Relaxed structures: Cmc21 BaMgF4(010) on I-42d CuGaS2(101)

4 cells of BaMgF4(010) on 3 of CuGaS2(101), with [201] along [1-3-1]; the film is strained by +1.8% and −3.1% in the plane and +0.7% along its normal. The learned potential PET-MAD placed the film on the substrate, for up to three pairs of terminations. DFT then relaxed up to 6 Å on each side of the interface, with the rest of the substrate held and the rest of the film rigid, and the same atoms of each slab alone.

The interface (24 Ba, 30 Cu, 96 F, 30 Ga, 24 Mg and 60 S atoms), relaxed in r2SCAN+rVV10:
264
Lattice="7.9583 5.8653 0 -7.9583 5.8653 0 0 0 57.6" pbc="T T F"
S -1.647 1.563 6.62
S -4.299 7.428 6.62
S 1.006 7.428 6.62
Cu -0.073 0.267 7.174
Cu -2.726 6.132 7.174
Cu 2.58 6.132 7.174
Cu -0.305 2.854 7.826
Cu -2.958 8.719 7.826
Cu 2.348 8.719 7.826
S -6.537 4.95 8.126
S -1.231 4.95 8.126
S 4.074 4.95 8.126
Ga -5.22 6.821 8.577
Ga 0.085 6.821 8.577
Ga 5.391 6.821 8.577
S 1.361 2.685 9.283
S -1.292 8.55 9.283
S 4.013 8.55 9.283
Ga -2.66 4.486 9.872
Ga 2.645 4.486 9.872
Ga -0.008 10.351 9.872
S -3.987 6.245 10.457
S 1.318 6.245 10.457
S 6.624 6.245 10.457
Cu 0.001 2.138 11.034
Cu -2.652 8.004 11.034
Cu 2.654 8.004 11.034
S -1.324 3.899 11.633
S 3.982 3.899 11.633
S 1.329 9.764 11.633
Cu -5.306 5.665 12.225
Cu 0 5.665 12.225
Cu 5.306 5.665 12.225
S 1.326 1.565 12.814
S -1.326 7.43 12.814
S 3.979 7.43 12.814
Ga -2.653 3.332 13.408
Ga 2.653 3.332 13.408
Ga 0 9.197 13.408
S -3.982 5.098 13.999
S 1.324 5.098 13.999
S 6.629 5.098 13.999
Ga 0 0.999 14.591
Ga -2.653 6.865 14.591
Ga 2.653 6.865 14.591
S -1.326 2.767 15.184
S -3.979 8.632 15.184
S 1.326 8.632 15.184
Cu -5.306 4.532 15.774
Cu 0 4.532 15.774
Cu 5.306 4.532 15.774
S -6.629 6.298 16.365
S -1.324 6.298 16.365
S 3.982 6.298 16.365
Cu -2.653 2.199 16.957
Cu 2.653 2.199 16.957
Cu 0 8.065 16.957
S -3.979 3.964 17.546
S 1.326 3.964 17.546
S -1.326 9.83 17.546
Ga -2.653 5.732 18.14
Ga 2.653 5.732 18.14
Ga 0 11.597 18.14
S -1.329 1.633 18.731
S -3.982 7.498 18.731
S 1.324 7.498 18.731
Ga 0 3.399 19.323
Ga -2.653 9.264 19.323
Ga 2.653 9.264 19.323
S -6.632 5.166 19.916
S -1.326 5.166 19.916
S 3.979 5.166 19.916
Cu -5.306 6.931 20.506
Cu 0 6.932 20.506
Cu 5.306 6.931 20.506
S 1.329 2.832 21.097
S -1.324 8.698 21.097
S 3.982 8.698 21.097
Cu -2.653 4.599 21.689
Cu 2.653 4.599 21.689
Cu 0 10.464 21.689
S -3.979 6.364 22.278
S 1.326 6.364 22.278
S 6.632 6.364 22.278
Ga 0 2.266 22.871
Ga -2.653 8.131 22.871
Ga 2.653 8.131 22.871
S -1.329 4.032 23.463
S 3.977 4.032 23.463
S 1.324 9.898 23.463
Ga -5.3 5.796 24.04
Ga 5.308 5.801 24.042
Ga 0.003 5.803 24.057
S 1.345 1.694 24.639
S -1.325 7.56 24.659
S 3.964 7.557 24.662
Cu 2.638 3.484 25.243
Cu -2.648 3.45 25.268
Cu 0.048 9.294 25.285
S -4.003 5.216 25.812
S 6.662 5.23 25.778
S 1.336 5.268 25.824
Cu -2.623 6.934 26.437
Cu 0.118 1.028 26.455
Cu 2.64 7.044 26.488
S -1.143 2.881 26.881
S -3.957 8.719 26.966
S 1.284 8.765 27.151
Ga 5.277 4.688 27.497
Ga -5.332 4.729 27.627
Ga 0.039 4.73 27.644
Ga -2.955 2.476 28.062
S -1.383 6.402 28.287
S 3.973 6.402 28.256
S -6.611 6.459 28.337
Ga 2.607 2.462 28.706
Ga -0.283 8.308 28.797
S -3.86 4.099 29.188
S 1.388 4.192 29.318
S -1.489 10.081 29.293
F -4.591 7.83 30.476
F -0.037 7.868 30.721
F -0.657 1.914 30.931
F 3.271 7.669 31.111
F 3.537 4.594 31.455
F -0.62 4.713 31.536
Ba -2.592 6.121 31.489
Ba -6.615 6.323 31.686
Ba 5.395 6.254 31.664
F -4.692 4.761 31.819
F -0.477 10.58 31.879
Ba 1.517 6.023 32.007
F -2.499 8.657 32.41
Mg 3.492 3.028 32.49
Mg -0.604 3.066 32.503
F -2.584 3.03 32.623
F 1.47 3.008 32.577
Mg -0.51 8.835 32.601
Mg 3.372 8.879 32.615
F 1.418 8.661 32.957
F -4.519 7.103 33.345
F -0.649 6.983 33.357
F -0.576 1.288 33.504
F 3.545 7.063 33.557
F 3.467 4.085 34.138
F -0.519 4.092 34.172
F -4.51 4.025 34.284
F -0.644 9.813 34.295
F -6.527 5.856 34.841
F -2.56 5.866 34.933
F 1.44 5.859 34.876
F 5.435 5.824 34.971
Mg -4.532 5.896 35.021
Mg -0.586 5.903 35.045
Mg 7.399 5.883 35.043
Mg 3.463 5.892 35.09
Ba -2.547 3.156 35.928
Ba 1.424 3.158 35.938
Ba 1.44 9.032 35.937
Ba -2.544 9.033 35.997
F -0.555 1.545 36.267
F -4.535 7.41 36.267
F -0.555 7.41 36.267
F 3.424 7.41 36.267
F -4.535 4.728 36.649
F -0.555 4.728 36.649
F 3.424 4.728 36.649
F -0.555 10.593 36.649
F 1.434 1.795 38.192
F -2.545 7.661 38.192
F 1.434 7.661 38.192
F 5.413 7.661 38.192
F -2.545 4.477 38.574
F 1.434 4.477 38.574
F 5.413 4.477 38.574
F 1.434 10.343 38.574
Ba -4.535 6.087 38.912
Ba -0.556 6.087 38.912
Ba 3.424 6.087 38.912
Ba 7.403 6.087 38.912
Mg -2.545 2.959 39.762
Mg 1.434 2.959 39.762
Mg -2.545 8.825 39.762
Mg 1.434 8.825 39.762
F -0.556 2.912 39.891
F 3.423 2.912 39.891
F -0.556 8.777 39.891
F 3.424 8.777 39.891
F 1.434 1.179 40.681
F -2.545 7.045 40.681
F 1.434 7.045 40.681
F 5.413 7.045 40.681
F -2.545 4.112 41.329
F 1.434 4.112 41.329
F 5.413 4.112 41.329
F 1.434 9.978 41.329
F -4.535 5.846 42.122
F -0.556 5.846 42.122
F 3.424 5.846 42.122
F 7.403 5.846 42.122
Mg -6.524 5.892 42.249
Mg -2.545 5.892 42.249
Mg 1.434 5.892 42.249
Mg 5.413 5.892 42.249
Ba -0.556 3.154 43.098
Ba 3.424 3.154 43.098
Ba -0.555 9.02 43.098
Ba 3.424 9.02 43.098
F 1.434 1.545 43.437
F -2.545 7.41 43.437
F 1.434 7.41 43.437
F 5.413 7.41 43.437
F -2.545 4.728 43.819
F 1.434 4.728 43.819
F 5.413 4.728 43.819
F 1.434 10.593 43.819
F -0.556 1.795 45.361
F -4.535 7.661 45.361
F -0.555 7.661 45.361
F 3.424 7.661 45.361
F -4.535 4.477 45.744
F -0.555 4.477 45.744
F 3.424 4.477 45.744
F -0.555 10.343 45.744
Ba -6.524 6.087 46.081
Ba -2.545 6.087 46.081
Ba 1.434 6.087 46.081
Ba 5.413 6.087 46.081
Mg -0.554 2.962 46.929
Mg 3.425 2.962 46.929
Mg -0.554 8.827 46.929
Mg 3.425 8.827 46.929
F -2.544 2.911 47.08
F 1.436 2.911 47.08
F -2.544 8.776 47.08
F 1.436 8.776 47.08
F -0.556 1.209 47.901
F -4.535 7.074 47.901
F -0.556 7.074 47.901
F 3.424 7.074 47.901
F -4.535 4.186 48.442
F -0.556 4.186 48.442
F 3.423 4.186 48.442
F -0.556 10.051 48.442
F -6.524 5.87 49.347
F -2.545 5.87 49.347
F 1.434 5.87 49.347
F 5.413 5.87 49.347
Mg -4.534 5.923 49.537
Mg -0.555 5.923 49.537
Mg 3.424 5.923 49.537
Mg 7.403 5.923 49.537
Ba -2.547 3.166 50.1
Ba 1.432 3.166 50.1
Ba -2.547 9.031 50.1
Ba 1.432 9.031 50.1
F -0.555 1.64 50.618
F -4.534 7.505 50.618
F -0.555 7.505 50.618
F 3.424 7.506 50.618
F -4.534 4.605 50.973
F -0.555 4.605 50.973
F 3.424 4.605 50.973
F -0.555 10.47 50.973

The strained slab of Cmc21 BaMgF4(010) alone (24 Ba, 96 F and 24 Mg atoms), relaxed in r2SCAN+rVV10:
144
Lattice="7.9583 5.8653 0 -7.9583 5.8653 0 0 0 33.6" pbc="T T F"
F -0.559 1.678 6.836
F -4.538 7.543 6.836
F -0.559 7.543 6.836
F 3.42 7.543 6.836
F -4.538 4.584 7.182
F -0.559 4.584 7.182
F 3.42 4.584 7.182
F -0.559 10.449 7.182
Ba -6.528 6.104 7.708
Ba -2.549 6.104 7.708
Ba 1.43 6.104 7.708
Ba 5.409 6.104 7.708
Mg -0.559 2.998 8.261
Mg 3.421 2.998 8.261
Mg -0.559 8.863 8.261
Mg 3.42 8.863 8.261
F -2.548 2.954 8.463
F 1.431 2.954 8.463
F -2.548 8.819 8.463
F 1.431 8.819 8.463
F -0.558 1.274 9.37
F -4.538 7.139 9.37
F -0.559 7.139 9.37
F 3.421 7.139 9.37
F -4.537 4.16 9.897
F -0.558 4.16 9.897
F 3.421 4.16 9.897
F -0.558 10.026 9.897
F -6.527 5.856 10.717
F -2.548 5.856 10.717
F 1.431 5.856 10.717
F 5.41 5.856 10.717
Mg -4.538 5.908 10.88
Mg -0.558 5.908 10.88
Mg 3.421 5.908 10.88
Mg 7.4 5.908 10.88
Ba -2.549 3.158 11.69
Ba 1.431 3.158 11.69
Ba -2.549 9.023 11.69
Ba 1.43 9.023 11.69
F -0.559 1.556 12.061
F -4.538 7.422 12.061
F -0.559 7.422 12.061
F 3.421 7.422 12.061
F -4.538 4.739 12.443
F -0.559 4.739 12.443
F 3.421 4.739 12.443
F -0.559 10.604 12.443
F 1.431 1.807 13.986
F -2.548 7.672 13.986
F 1.431 7.672 13.986
F 5.41 7.672 13.986
F -2.548 4.489 14.368
F 1.431 4.489 14.368
F 5.41 4.489 14.368
F 1.431 10.354 14.368
Ba -4.538 6.099 14.706
Ba -0.559 6.099 14.706
Ba 3.421 6.099 14.706
Ba 7.4 6.099 14.706
Mg -2.548 2.971 15.556
Mg 1.431 2.971 15.556
Mg -2.548 8.836 15.556
Mg 1.431 8.836 15.556
F -0.559 2.924 15.685
F 3.42 2.924 15.685
F -0.559 8.789 15.685
F 3.42 8.789 15.685
F 1.431 1.191 16.476
F -2.548 7.056 16.476
F 1.431 7.056 16.476
F 5.41 7.056 16.476
F -2.548 4.124 17.123
F 1.431 4.124 17.123
F 5.41 4.124 17.123
F 1.431 9.989 17.123
F -4.538 5.857 17.916
F -0.559 5.857 17.916
F 3.42 5.857 17.916
F 7.4 5.857 17.916
Mg -6.527 5.904 18.043
Mg -2.548 5.904 18.043
Mg 1.431 5.904 18.043
Mg 5.41 5.904 18.043
Ba -0.559 3.166 18.892
Ba 3.421 3.166 18.892
Ba -0.559 9.031 18.892
Ba 3.42 9.031 18.892
F 1.431 1.556 19.231
F -2.548 7.422 19.231
F 1.431 7.422 19.231
F 5.41 7.422 19.231
F -2.548 4.739 19.613
F 1.431 4.739 19.613
F 5.41 4.739 19.613
F 1.431 10.604 19.613
F -0.559 1.807 21.155
F -4.538 7.672 21.155
F -0.559 7.672 21.155
F 3.42 7.672 21.155
F -4.538 4.489 21.538
F -0.559 4.489 21.538
F 3.421 4.489 21.538
F -0.559 10.354 21.538
Ba -6.527 6.099 21.875
Ba -2.548 6.099 21.875
Ba 1.431 6.099 21.875
Ba 5.41 6.099 21.875
Mg -0.557 2.973 22.723
Mg 3.422 2.973 22.723
Mg -0.557 8.838 22.723
Mg 3.422 8.838 22.723
F -2.547 2.922 22.875
F 1.433 2.922 22.875
F -2.547 8.788 22.875
F 1.432 8.788 22.875
F -0.559 1.22 23.695
F -4.538 7.085 23.695
F -0.559 7.085 23.695
F 3.42 7.085 23.695
F -4.538 4.197 24.236
F -0.559 4.197 24.236
F 3.42 4.197 24.236
F -0.559 10.062 24.236
F -6.528 5.882 25.141
F -2.548 5.882 25.141
F 1.431 5.882 25.141
F 5.41 5.882 25.141
Mg -4.537 5.934 25.331
Mg -0.558 5.934 25.331
Mg 3.421 5.934 25.331
Mg 7.4 5.934 25.331
Ba -2.55 3.177 25.895
Ba 1.429 3.177 25.895
Ba -2.55 9.042 25.895
Ba 1.429 9.042 25.895
F -0.558 1.652 26.412
F -4.537 7.517 26.412
F -0.558 7.517 26.412
F 3.421 7.517 26.412
F -4.537 4.616 26.767
F -0.558 4.616 26.767
F 3.421 4.616 26.767
F -0.558 10.481 26.767

The interface (24 Ba, 30 Cu, 96 F, 30 Ga, 24 Mg and 60 S atoms), relaxed in r2SCAN+rVV10:
264
Lattice="7.9583 5.8653 0 -7.9583 5.8653 0 0 0 57.6" pbc="T T F"
S -6.631 5.031 6.502
S -1.326 5.031 6.502
S 3.98 5.031 6.502
S 1.266 2.735 7.49
S -1.387 8.601 7.49
S 3.919 8.601 7.49
Ga -5.686 6.636 7.628
Ga -0.381 6.636 7.628
Ga 4.925 6.636 7.628
Ga -2.661 4.394 8.182
Ga 2.645 4.394 8.182
Ga -0.008 10.259 8.182
S -3.904 6.236 8.911
S 1.401 6.236 8.911
S 6.707 6.236 8.911
Cu 0.099 2.175 9.371
Cu -2.554 8.04 9.371
Cu 2.752 8.04 9.371
S -1.339 3.873 10.012
S 3.967 3.873 10.012
S 1.314 9.738 10.012
Cu -5.339 5.646 10.593
Cu -0.033 5.646 10.593
Cu 5.272 5.646 10.593
S 1.327 1.569 11.205
S -1.326 7.435 11.205
S 3.98 7.435 11.205
Ga -2.653 3.332 11.794
Ga 2.653 3.332 11.794
Ga 0 9.197 11.794
S -3.982 5.098 12.386
S 1.324 5.098 12.386
S 6.629 5.098 12.386
Ga 0 0.999 12.977
Ga -2.653 6.865 12.977
Ga 2.653 6.865 12.977
S -1.326 2.767 13.571
S -3.979 8.632 13.571
S 1.326 8.632 13.571
Cu -5.306 4.532 14.16
Cu 0 4.532 14.16
Cu 5.306 4.532 14.16
S -6.629 6.298 14.752
S -1.324 6.298 14.752
S 3.982 6.298 14.752
Cu -2.653 2.199 15.343
Cu 2.653 2.199 15.343
Cu 0 8.065 15.343
S -3.979 3.964 15.933
S 1.326 3.964 15.933
S -1.326 9.83 15.933
Ga -2.653 5.732 16.526
Ga 2.653 5.732 16.526
Ga 0 11.597 16.526
S -1.329 1.633 17.118
S -3.982 7.498 17.118
S 1.324 7.498 17.118
Ga 0 3.399 17.709
Ga -2.653 9.264 17.709
Ga 2.653 9.264 17.709
S -6.632 5.166 18.303
S -1.326 5.166 18.303
S 3.979 5.166 18.303
Cu -5.306 6.931 18.892
Cu 0 6.932 18.892
Cu 5.306 6.931 18.892
S 1.329 2.832 19.484
S -1.324 8.698 19.484
S 3.982 8.698 19.484
Cu -2.653 4.599 20.075
Cu 2.653 4.599 20.075
Cu 0 10.464 20.075
S -3.979 6.364 20.664
S 1.326 6.364 20.664
S 6.632 6.364 20.664
Ga 0 2.266 21.258
Ga -2.653 8.131 21.258
Ga 2.653 8.131 21.258
S -1.329 4.032 21.849
S 3.977 4.032 21.849
S 1.324 9.898 21.849
Ga -5.306 5.798 22.441
Ga 0 5.798 22.441
Ga 5.306 5.799 22.441
S 1.326 1.701 23.035
S -1.326 7.566 23.035
S 3.979 7.566 23.035
Cu -2.653 3.466 23.624
Cu 2.653 3.466 23.624
Cu 0 9.331 23.624
S -3.965 5.246 24.209
S 1.333 5.228 24.214
S 6.64 5.227 24.207
Cu -0.001 1.125 24.806
Cu -2.644 7.008 24.833
Cu 2.651 6.992 24.802
S -1.313 2.903 25.375
S -3.997 8.764 25.397
S 1.35 8.776 25.377
Ga 0.02 4.638 25.999
Ga 5.315 4.639 25.976
Ga -5.293 4.661 25.98
S 4.014 6.433 26.538
S -1.229 6.477 26.549
S -6.616 6.447 26.565
Ga -2.588 2.313 27.189
Ga 2.693 2.327 27.234
Ga 0.149 8.199 27.243
S -3.885 4.152 27.715
S -1.246 9.996 27.75
S 1.352 4.133 27.819
Cu -2.92 6.2 27.902
Cu -0.319 0.331 27.983
Cu 2.386 6.14 27.985
Cu -2.704 8.838 28.784
S -1.623 1.711 29.101
Cu -0.176 3.323 29.123
S -4.276 7.463 29.117
S 1.195 7.619 29.122
Cu 2.768 9.073 29.173
F -4.627 4.314 30.992
F -0.526 4.361 31.022
F 3.331 4.449 31.134
F -0.659 10.277 31.088
F 3.397 7.499 31.532
F -0.723 7.449 31.638
F -0.517 1.593 31.768
Ba -6.602 5.841 31.864
Ba -2.633 5.897 31.858
Ba 5.359 5.942 31.899
F -4.643 7.398 31.942
Ba 1.378 6.005 31.966
Mg -0.652 9.08 32.636
Mg 3.371 9.059 32.638
Mg -0.592 3.249 32.695
F -2.596 3.311 32.727
Mg 3.345 3.275 32.711
F 1.368 9.094 32.735
F -2.624 9.198 32.826
F 1.366 3.406 32.901
F -4.611 4.981 33.603
F -0.67 5.062 33.59
F 3.385 5.077 33.641
F -0.59 10.869 33.639
F -0.65 2.2 34.35
F -0.609 8.018 34.297
F 3.368 7.996 34.273
F -4.596 8.108 34.4
F -6.586 6.272 35.013
F -2.624 6.262 35.02
F 1.362 6.262 35.036
F 5.358 6.266 35.055
Mg -4.604 6.228 35.179
Mg -0.633 6.219 35.193
Mg 3.365 6.217 35.21
Mg 7.342 6.221 35.192
Ba -2.611 3.086 36.077
Ba 1.371 3.09 36.064
Ba -2.612 8.962 36.052
Ba 1.362 8.958 36.054
F -4.601 4.704 36.399
F -0.622 4.704 36.399
F 3.357 4.704 36.399
F -0.622 10.569 36.399
F -0.622 1.521 36.781
F -4.601 7.386 36.781
F -0.622 7.386 36.781
F 3.357 7.386 36.781
F -2.612 4.453 38.323
F 1.367 4.453 38.323
F 5.346 4.453 38.323
F 1.367 10.318 38.323
F 1.367 1.771 38.706
F -2.612 7.636 38.706
F 1.367 7.636 38.706
F 5.346 7.636 38.706
Ba -4.602 6.026 39.043
Ba -0.622 6.026 39.043
Ba 3.357 6.026 39.043
Ba 7.336 6.026 39.043
Mg -2.612 3.289 39.893
Mg 1.367 3.289 39.893
Mg -2.612 9.154 39.893
Mg 1.367 9.154 39.893
F -0.622 3.336 40.023
F 3.357 3.336 40.023
F -0.622 9.202 40.023
F 3.357 9.202 40.023
F -6.591 5.069 40.813
F -2.612 5.069 40.813
F 1.367 5.069 40.813
F 5.346 5.069 40.813
F -2.612 2.136 41.46
F 1.367 2.136 41.46
F -2.612 8.001 41.46
F 1.367 8.001 41.46
F -4.602 6.268 42.254
F -0.623 6.268 42.254
F 3.357 6.268 42.254
F 7.336 6.268 42.254
Mg -6.591 6.221 42.381
Mg -2.612 6.221 42.381
Mg 1.367 6.221 42.381
Mg 5.346 6.221 42.381
Ba -0.622 3.094 43.229
Ba 3.357 3.094 43.229
Ba -0.622 8.959 43.229
Ba 3.357 8.959 43.229
F -2.612 4.704 43.568
F 1.367 4.704 43.568
F 5.346 4.704 43.568
F 1.367 10.569 43.568
F 1.367 1.521 43.95
F -2.612 7.386 43.95
F 1.367 7.386 43.95
F 5.346 7.386 43.95
F -4.602 4.453 45.493
F -0.623 4.453 45.493
F 3.357 4.453 45.493
F -0.623 10.318 45.493
F -0.622 1.771 45.875
F -4.601 7.636 45.875
F -0.622 7.636 45.875
F 3.357 7.636 45.875
Ba -6.591 6.026 46.213
Ba -2.612 6.026 46.213
Ba 1.367 6.026 46.213
Ba 5.346 6.026 46.213
Mg -0.621 3.287 47.06
Mg 3.358 3.287 47.06
Mg -0.621 9.152 47.06
Mg 3.358 9.152 47.06
F -2.61 3.337 47.212
F 1.369 3.337 47.212
F -2.61 9.203 47.212
F 1.369 9.203 47.212
F -4.602 5.04 48.032
F -0.623 5.04 48.032
F 3.357 5.04 48.032
F -0.623 10.905 48.032
F -0.623 2.063 48.573
F -4.602 7.928 48.573
F -0.623 7.928 48.573
F 3.356 7.928 48.573
F -6.591 6.244 49.478
F -2.612 6.244 49.478
F 1.367 6.244 49.478
F 5.346 6.244 49.478
Mg -4.601 6.191 49.668
Mg -0.622 6.191 49.668
Mg 3.357 6.191 49.668
Mg 7.337 6.191 49.668
Ba -2.614 3.083 50.232
Ba 1.365 3.083 50.232
Ba -2.614 8.948 50.232
Ba 1.365 8.948 50.232
F -4.601 4.608 50.749
F -0.622 4.608 50.749
F 3.357 4.608 50.749
F -0.622 10.474 50.749
F -0.622 1.644 51.105
F -4.601 7.509 51.105
F -0.622 7.509 51.105
F 3.357 7.509 51.105
